Relaxed structures from a DFT study of one W atom on free-standing monolayer 1H-MoS2 with a vacancy of one Mo and three of its S neighbours (cut from the upper face)

They can include metastable forms and reference structures, such as a clean host or a free molecule. Learned potentials proposed many of the starting structures, and made any amorphous part.

A slab (Mo26S51W), relaxed in r2SCAN+rVV10:
78
Lattice="14.2758 8.2421 0 -14.2758 8.2421 0 0 0 17" pbc="T T F"
S 0.091 1.718 6.859
S -3.155 1.821 6.936
S -1.593 4.575 6.876
S 1.605 4.562 6.918
S 9.517 7.334 6.876
S -3.149 12.812 6.918
S -1.443 15.546 6.859
S -7.989 4.612 7.049
S -4.808 4.566 6.973
S 4.745 4.579 6.974
S 7.91 4.573 6.956
S -9.662 7.333 7.046
S -6.409 7.32 7.018
S -3.205 7.309 6.981
S -0.006 7.347 6.956
S 3.172 7.353 6.98
S 6.343 7.363 6.982
S -11.139 10.017 6.973
S -7.967 10.063 6.995
S -4.782 10.06 6.98
S -1.593 10.085 6.974
S 1.577 10.11 6.995
S 4.731 10.132 7.018
S 7.917 10.122 6.973
S 0.03 12.88 6.972
S 3.094 12.943 7.046
Mo -1.457 2.677 8.366
Mo 11.228 8.164 8.366
W -0.221 0.128 8.537
Mo -4.749 2.741 8.497
Mo 1.551 2.732 8.458
Mo 4.726 2.749 8.541
Mo -3.177 5.434 8.505
Mo -0.015 5.467 8.466
Mo 3.157 5.499 8.518
Mo 6.342 5.51 8.517
Mo 9.533 5.521 8.466
Mo -4.787 8.233 8.546
Mo -1.601 8.237 8.517
Mo 1.572 8.255 8.533
Mo 4.752 8.271 8.546
Mo 7.981 8.276 8.505
Mo -6.363 10.995 8.533
Mo -3.184 11 8.518
Mo -0.018 11.016 8.541
Mo -1.59 13.774 8.457
Mo -9.59 5.536 8.612
Mo -6.369 5.494 8.58
Mo -11.267 8.246 8.59
Mo -8 8.254 8.573
Mo 3.128 11.043 8.573
Mo 6.333 11.01 8.58
Mo 1.501 13.876 8.59
S -1.545 4.43 9.993
S 1.529 4.534 10.027
S 9.666 7.364 9.993
S -3.162 12.893 10.027
S -1.798 1.038 10.123
S 3.067 1.854 10.077
S -4.723 4.525 10.082
S -7.963 4.597 10.141
S 4.748 4.597 10.077
S 7.953 4.614 10.055
S -6.379 7.34 10.117
S -3.177 7.28 10.068
S -0.02 7.289 10.055
S 3.158 7.329 10.085
S -9.638 7.392 10.139
S 6.382 7.352 10.068
S -12.976 7.491 10.123
S -7.96 10.096 10.102
S -4.769 10.084 10.085
S -1.608 10.073 10.077
S 1.552 10.087 10.102
S 4.729 10.096 10.117
S 7.995 10.069 10.082
S -0.073 12.9 10.077
S 3.055 12.892 10.139

A slab (Mo26S51W), relaxed in r2SCAN+rVV10:
78
Lattice="14.2758 8.2421 0 -14.2758 8.2421 0 0 0 17" pbc="T T F"
S -1.655 4.631 6.632
S 9.422 7.325 6.63
S 11.054 10.083 6.597
S 4.72 4.549 6.731
S 7.878 4.549 6.71
S 1.585 4.62 6.658
S -3.216 7.342 6.734
S 3.155 7.345 6.733
S 6.297 7.322 6.728
S -0.026 7.359 6.704
S -11.179 9.987 6.711
S -4.799 10.051 6.746
S -1.602 10.094 6.728
S 1.582 10.097 6.75
S -3.216 12.771 6.665
S 0.007 12.91 6.692
S -4.811 4.579 6.759
S -6.385 7.319 6.802
S -7.963 10.028 6.768
S 4.741 10.077 6.785
S 7.894 10.088 6.754
S 3.182 12.827 6.845
S 6.313 12.823 6.832
S 0.012 1.706 6.9
S -9.549 7.303 6.882
S -1.476 15.605 6.915
Mo -1.594 2.783 8.075
Mo 11.043 8.197 8.08
Mo 1.556 2.838 8.181
Mo -0.032 5.493 8.223
Mo 9.49 5.494 8.228
Mo -1.697 13.716 8.173
Mo 4.713 2.724 8.293
Mo -3.192 5.498 8.278
Mo 3.136 5.504 8.275
Mo 6.31 5.485 8.274
Mo -4.774 8.24 8.324
Mo 1.557 8.246 8.286
Mo 4.738 8.228 8.312
Mo 7.904 8.226 8.274
Mo -1.613 8.252 8.273
Mo -6.375 10.984 8.302
Mo -3.209 10.989 8.283
Mo -0.024 11.02 8.281
Mo 3.154 10.953 8.35
Mo 9.53 10.962 8.272
Mo -6.357 5.483 8.363
Mo -7.933 8.252 8.377
Mo 6.337 10.974 8.356
Mo 1.596 13.636 8.396
Mo 4.77 13.707 8.431
Mo -11.029 8.27 8.451
S 0.971 15.92 8.997
S 11.279 9.95 9.713
S -1.572 4.495 9.757
S 1.507 4.584 9.808
S 4.721 4.574 9.83
S 7.92 4.601 9.817
S -0.038 7.301 9.81
S 3.132 7.311 9.849
S 6.339 7.3 9.847
S 9.576 7.324 9.764
S -1.608 10.085 9.83
S -3.222 12.868 9.81
S -0.155 12.883 9.847
S 3.024 1.934 9.859
S -4.722 4.533 9.858
S -6.324 7.329 9.912
S -3.165 7.315 9.852
S 4.748 10.025 9.897
S 7.971 10.033 9.855
S -7.962 10.12 9.878
S -4.774 10.09 9.863
S 1.519 10.056 9.857
S 6.377 12.778 9.947
S 3.163 12.773 10.043
S -9.497 7.319 10.093
W 2.511 15.008 10.403

A slab (Mo26S51W, net moment 4 μB), relaxed in r2SCAN+rVV10:
78
Lattice="14.2758 8.2421 0 -14.2758 8.2421 0 0 0 17" pbc="T T F"
S 0.046 1.746 6.893
S -3.189 1.841 6.945
S -1.611 4.618 6.859
S 1.593 4.584 6.909
S 7.893 4.574 6.947
S 9.472 7.328 6.859
S -0.015 7.362 6.947
S -3.173 12.812 6.909
S -1.489 15.572 6.893
S -4.823 4.574 6.977
S 4.734 4.59 6.963
S -9.636 7.343 7.036
S -6.407 7.323 7.014
S -3.218 7.325 6.975
S 3.161 7.361 6.971
S 6.323 7.366 6.974
S -11.135 10.034 6.951
S -7.971 10.067 6.987
S -4.794 10.066 6.972
S -1.608 10.089 6.963
S 1.571 10.111 6.986
S 4.73 10.129 7.014
S 7.903 10.131 6.977
S 0.018 12.868 6.951
S 3.098 12.916 7.036
S -7.999 4.618 7.051
Mo -1.492 2.762 8.376
Mo 1.558 2.753 8.438
Mo 11.138 8.153 8.377
Mo -1.606 13.759 8.438
Mo -4.761 2.749 8.502
Mo 4.716 2.762 8.524
Mo -3.19 5.459 8.501
Mo -0.024 5.489 8.46
Mo 3.145 5.51 8.508
Mo 6.327 5.513 8.51
Mo 9.51 5.518 8.46
Mo -4.795 8.245 8.543
Mo -1.611 8.248 8.51
Mo 1.564 8.263 8.525
Mo 4.738 8.272 8.542
Mo 7.953 8.275 8.501
Mo -6.374 10.998 8.525
Mo -3.2 11.005 8.509
Mo -0.034 11.019 8.525
W -0.425 0.245 8.623
Mo -9.603 5.544 8.608
Mo -6.379 5.503 8.583
Mo -11.205 8.296 8.578
Mo -7.996 8.256 8.565
Mo 3.128 11.038 8.564
Mo 6.321 11.014 8.583
Mo 1.489 13.797 8.579
S -1.557 4.49 10.005
S 1.519 4.544 10.025
S 7.934 4.613 10.049
S -0.028 7.307 10.05
S 9.609 7.345 10.006
S -13.011 7.512 9.953
S -3.176 12.897 10.025
S -2.017 1.165 10.118
S 3.068 1.883 10.084
S -4.733 4.538 10.085
S -7.979 4.607 10.141
S 4.733 4.604 10.068
S -3.186 7.3 10.066
S 3.143 7.332 10.081
S -9.627 7.406 10.14
S -6.382 7.35 10.118
S 6.361 7.351 10.065
S -7.972 10.107 10.092
S -4.779 10.096 10.082
S -1.621 10.083 10.069
S 1.537 10.092 10.092
S 4.719 10.094 10.117
S 7.979 10.072 10.085
S -0.098 12.885 10.084
S 3.049 12.876 10.14

A slab (Mo26S51W), relaxed in r2SCAN+rVV10:
78
Lattice="14.2758 8.2421 0 -14.2758 8.2421 0 0 0 17" pbc="T T F"
W -1.411 0.841 6.473
S -3.326 1.943 7.029
S -1.587 4.702 7.22
S 9.377 7.258 7.171
S -1.59 15.322 7.232
S 1.679 4.637 7.304
S -11.004 10.055 7.33
S 7.866 10.097 7.34
S -3.187 12.694 7.279
S 0.073 12.749 7.309
S -6.377 12.772 7.348
S -7.974 4.61 7.419
S -4.803 4.634 7.354
S 4.781 4.583 7.386
S -9.571 7.34 7.411
S -6.365 7.328 7.408
S -3.187 7.345 7.381
S 6.312 7.329 7.367
S 0.025 7.365 7.361
S 3.199 7.351 7.389
S -4.767 10.033 7.39
S -1.577 10.045 7.38
S -7.908 10.056 7.399
S 1.614 10.061 7.39
S 4.749 10.094 7.397
S 3.146 12.865 7.399
S 0.198 1.799 7.521
Mo -1.579 2.85 8.632
Mo 11.005 8.165 8.555
Mo 1.719 2.824 8.833
Mo 9.503 10.996 8.838
Mo -1.595 13.614 8.783
Mo -4.747 13.721 8.822
Mo -3.158 5.487 8.893
Mo 0.026 5.491 8.852
Mo 3.198 5.519 8.937
Mo 6.36 5.499 8.926
Mo -1.58 8.229 8.933
Mo 1.607 8.242 8.945
Mo 7.946 8.235 8.867
Mo -11.139 8.306 8.947
Mo -9.484 10.992 8.942
Mo -6.331 10.975 8.945
Mo -3.177 10.959 8.925
Mo 0.014 10.967 8.925
Mo 6.333 11 8.948
Mo 1.518 13.74 8.926
Mo -9.571 5.528 8.969
Mo -6.358 5.502 8.957
Mo -7.94 8.242 8.963
Mo -4.766 8.227 8.962
Mo 4.769 8.26 8.953
Mo 3.169 11.001 8.952
S 1.074 15.854 9.673
S 11.28 9.946 10.15
S 9.659 7.326 10.329
S -1.515 4.475 10.375
S 7.991 10.062 10.442
S -3.159 12.873 10.42
S 3.123 1.855 10.492
S -4.721 4.528 10.454
S 1.565 4.563 10.456
S 4.785 4.589 10.497
S -6.354 7.317 10.527
S -3.155 7.284 10.489
S 0.01 7.284 10.463
S 3.19 7.331 10.511
S 6.4 7.34 10.475
S -9.602 7.387 10.508
S -7.916 10.079 10.514
S -4.745 10.069 10.511
S -1.577 10.061 10.49
S 1.588 10.072 10.504
S 4.763 10.091 10.517
S -6.292 12.846 10.451
S 6.32 12.833 10.513
S -0.063 12.872 10.454
S 3.072 12.865 10.499

A slab (Mo26S51W), relaxed in r2SCAN+rVV10:
78
Lattice="14.2758 8.2421 0 -14.2758 8.2421 0 0 0 17" pbc="T T F"
S -3.259 1.882 6.8
S -4.83 4.606 6.95
S -1.586 4.563 6.918
S 9.531 7.334 6.918
S 7.872 10.122 6.95
S 0.028 1.748 6.962
S 1.58 4.549 7.009
S -8.008 4.623 7.049
S 4.736 4.58 7.043
S 7.933 4.6 7.035
S -3.199 7.336 7.015
S -0.017 7.314 7.035
S 3.15 7.329 7.042
S 6.323 7.344 7.015
S -6.406 7.353 7.04
S -11.141 10.027 7.032
S -4.773 10.092 7.042
S -1.599 10.092 7.042
S 4.705 10.113 7.04
S -3.15 12.841 7.009
S 0.022 12.877 7.032
S -1.5 15.586 6.963
S -9.653 7.346 7.076
S -7.958 10.09 7.052
S 1.559 10.088 7.052
S 3.087 12.929 7.076
Mo -1.698 2.625 8.362
Mo -4.772 2.755 8.448
Mo 11.153 8.401 8.363
Mo 1.567 2.699 8.54
Mo -3.191 5.442 8.51
Mo 7.967 8.284 8.51
Mo -1.554 13.777 8.54
W -0.073 0.043 8.571
Mo 4.727 2.749 8.605
Mo -0.032 5.433 8.553
Mo -9.589 5.536 8.63
Mo -6.382 5.506 8.576
Mo 3.146 5.486 8.593
Mo 6.34 5.519 8.579
Mo 9.555 5.553 8.553
Mo -11.233 8.234 8.646
Mo -4.786 8.245 8.585
Mo -1.609 8.234 8.579
Mo 1.561 8.239 8.598
Mo -7.99 8.264 8.609
Mo 4.743 8.264 8.585
Mo -6.355 11.013 8.599
Mo -3.179 11.017 8.593
Mo -0.017 11.016 8.605
Mo 3.124 11.03 8.608
Mo 6.316 11.016 8.576
Mo 1.528 13.854 8.646
S -1.641 4.369 10.014
S 9.671 7.479 10.014
S -4.74 4.515 10.061
S 1.521 4.505 10.109
S -7.959 4.595 10.146
S 4.75 4.597 10.143
S 7.958 4.637 10.125
S -6.375 7.331 10.142
S -3.193 7.265 10.105
S -0.037 7.273 10.125
S 3.158 7.327 10.145
S 6.387 7.375 10.106
S -4.767 10.086 10.145
S -1.606 10.072 10.143
S 4.739 10.098 10.142
S 7.996 10.089 10.06
S -3.141 12.914 10.109
S -1.533 0.883 10.15
S 3.096 1.83 10.155
S -12.87 7.431 10.2
S -9.605 7.375 10.181
S -7.951 10.096 10.157
S 1.557 10.08 10.157
S -0.037 12.888 10.155
S 3.086 12.872 10.181

A slab (Mo26S51W, net moment 2 μB), relaxed in r2SCAN+rVV10:
78
Lattice="14.2758 8.2421 0 -14.2758 8.2421 0 0 0 17" pbc="T T F"
S 0.087 1.736 6.849
S -1.46 15.541 6.849
S -3.151 1.819 6.905
S -1.588 4.542 6.93
S 9.548 7.346 6.93
S 1.605 4.544 6.953
S -4.773 4.56 7.02
S 4.756 4.572 6.997
S -6.381 7.316 7.035
S -3.186 7.311 7.002
S 0.002 7.33 6.983
S 3.179 7.332 7.006
S 6.351 7.344 7.002
S -11.135 10.03 7.002
S -7.947 10.061 7.015
S -4.76 10.065 7.007
S -1.582 10.08 6.997
S 1.589 10.095 7.014
S 4.749 10.11 7.034
S 7.94 10.095 7.02
S -6.346 12.817 6.985
S -3.133 12.823 6.953
S 0.022 12.871 7.001
S -7.971 4.602 7.058
S -9.636 7.334 7.058
S 3.106 12.921 7.057
W -0.073 0.042 8.429
Mo -1.498 2.65 8.413
Mo 11.231 8.214 8.413
Mo 1.531 2.702 8.484
Mo -3.158 5.456 8.539
Mo 0.002 5.451 8.497
Mo 3.165 5.477 8.545
Mo 6.351 5.5 8.546
Mo -1.588 8.234 8.545
Mo 7.972 8.249 8.539
Mo -3.16 11.004 8.545
Mo -4.719 13.757 8.498
Mo -1.574 13.807 8.484
Mo -4.703 2.715 8.554
Mo 4.738 2.742 8.559
Mo -9.577 5.529 8.618
Mo -6.352 5.487 8.592
Mo -7.978 8.247 8.587
Mo -4.766 8.234 8.568
Mo 1.583 8.243 8.555
Mo -11.238 8.255 8.597
Mo 4.762 8.252 8.568
Mo -6.347 10.991 8.556
Mo -0.006 11.01 8.558
Mo 3.145 11.028 8.586
Mo 6.348 10.999 8.592
Mo 1.508 13.847 8.597
S -2.939 1.697 10.03
S -1.527 4.444 10.028
S 9.663 7.343 10.029
S 3.084 1.839 10.099
S -4.719 4.543 10.117
S 1.535 4.505 10.062
S 4.758 4.581 10.104
S 7.968 4.606 10.081
S -6.361 7.331 10.134
S -3.16 7.293 10.103
S -0.006 7.281 10.08
S 3.165 7.312 10.108
S 6.379 7.332 10.103
S -12.952 7.477 10.102
S -7.945 10.085 10.121
S -4.75 10.086 10.109
S -1.588 10.073 10.104
S 1.569 10.08 10.12
S 4.746 10.085 10.133
S 7.981 10.058 10.117
S -3.133 12.902 10.062
S -0.051 12.894 10.099
S 3.076 12.879 10.15
S -7.949 4.589 10.151
S -9.616 7.38 10.15

A slab (Mo26S51), relaxed in r2SCAN+rVV10:
77
Lattice="14.2758 8.2421 0 -14.2758 8.2421 0 0 0 17" pbc="T T F"
S -1.6 4.589 6.909
S 9.5 7.331 6.909
S 11.089 10.08 6.879
S -4.773 4.57 6.998
S 1.651 4.559 6.951
S 4.788 4.577 6.993
S -9.544 7.321 7.002
S -6.341 7.31 7.003
S -3.172 7.317 6.986
S 0.018 7.308 6.979
S 3.198 7.323 6.992
S 6.351 7.328 6.986
S -11.065 10.037 6.96
S -1.571 10.047 6.993
S -7.906 10.066 6.992
S -4.744 10.05 6.992
S 1.604 10.053 6.992
S 4.773 10.076 7.003
S 7.93 10.088 6.998
S -6.321 12.812 6.979
S -3.125 12.772 6.951
S 0.049 12.803 6.96
S 3.162 12.845 7.002
S 6.325 12.831 7.024
S 0.079 1.59 7.376
S -1.339 15.619 7.376
Mo -1.583 2.756 8.38
Mo 11.096 8.233 8.38
Mo 1.659 2.776 8.492
Mo 0.019 5.447 8.506
Mo -3.163 5.481 8.533
Mo 6.373 5.497 8.54
Mo -7.923 8.237 8.55
Mo -1.575 8.214 8.54
Mo 1.604 8.22 8.545
Mo 7.946 8.238 8.533
Mo -9.49 10.986 8.544
Mo -6.318 10.982 8.545
Mo 0.015 10.965 8.544
Mo 3.179 10.982 8.55
Mo 9.548 10.97 8.533
Mo -4.709 13.741 8.506
Mo -1.576 13.657 8.492
Mo -6.345 5.488 8.567
Mo 3.198 5.495 8.55
Mo -4.75 8.226 8.556
Mo 4.776 8.24 8.556
Mo -11.096 8.28 8.551
Mo -3.161 10.965 8.551
Mo 6.349 10.991 8.567
Mo 1.556 13.709 8.551
Mo 4.723 13.756 8.57
S 1.188 15.797 9.4
S -3.003 1.732 10.014
S -1.551 4.487 10.032
S 9.613 7.34 10.032
S 3.143 1.847 10.106
S -4.732 4.551 10.098
S 1.582 4.55 10.084
S 4.792 4.576 10.101
S -6.342 7.32 10.119
S -3.155 7.296 10.103
S 0.012 7.272 10.079
S 3.189 7.316 10.111
S 6.378 7.324 10.103
S -9.562 7.377 10.112
S -1.569 10.044 10.101
S -7.908 10.075 10.1
S -4.743 10.062 10.111
S 1.595 10.051 10.1
S 4.764 10.072 10.118
S 7.967 10.062 10.098
S -6.294 12.835 10.079
S -3.151 12.837 10.084
S -0.029 12.836 10.106
S 3.104 12.832 10.112
S 6.328 12.829 10.121
